Relaxed structures: Fm-3m CeO2(110) on Pm-3m SrTiO3(110)

1 cell of CeO2(110) on 1 of SrTiO3(110), with [1-10] along [001]; the film is strained by +1.8% and +1.8% in the plane and −1.4% along its normal. The learned potential PET-MAD placed the film on the substrate, for up to three pairs of terminations. DFT then relaxed up to 6 Å on each side of the interface, with the rest of the substrate held and the rest of the film rigid, and the same atoms of each slab alone.

The strained slab of Fm-3m CeO2(110) alone (10 Ce and 20 O atoms), relaxed in r2SCAN+rVV10:
30
Lattice="3.902 0 0 0 5.5182 0 0 0 30.24" pbc="T T F"
O 0.024 1.759 6.669
O 0.021 4.349 6.675
Ce 1.955 3.048 6.806
Ce 0.018 0.287 8.415
O 1.969 1.673 8.513
O 1.968 4.424 8.516
O 0.018 1.671 10.403
Ce 1.97 3.048 10.442
O 0.017 4.418 10.402
Ce 0.018 0.29 12.286
O 1.969 1.667 12.287
O 1.969 4.43 12.285
O 0.018 1.671 14.175
Ce 1.969 3.049 14.176
O 0.018 4.427 14.177
Ce 0.018 0.29 16.066
O 1.969 1.667 16.067
O 1.969 4.43 16.065
O 0.018 1.671 17.955
Ce 1.969 3.049 17.956
O 0.018 4.427 17.957
Ce 0.019 0.289 19.78
O 1.968 1.658 19.832
O 1.97 4.431 19.83
O 0.016 1.663 21.72
O 0.02 4.429 21.718
Ce 1.969 3.043 21.847
Ce 0.024 0.281 23.418
O 1.964 1.562 23.546
O 1.973 4.497 23.549
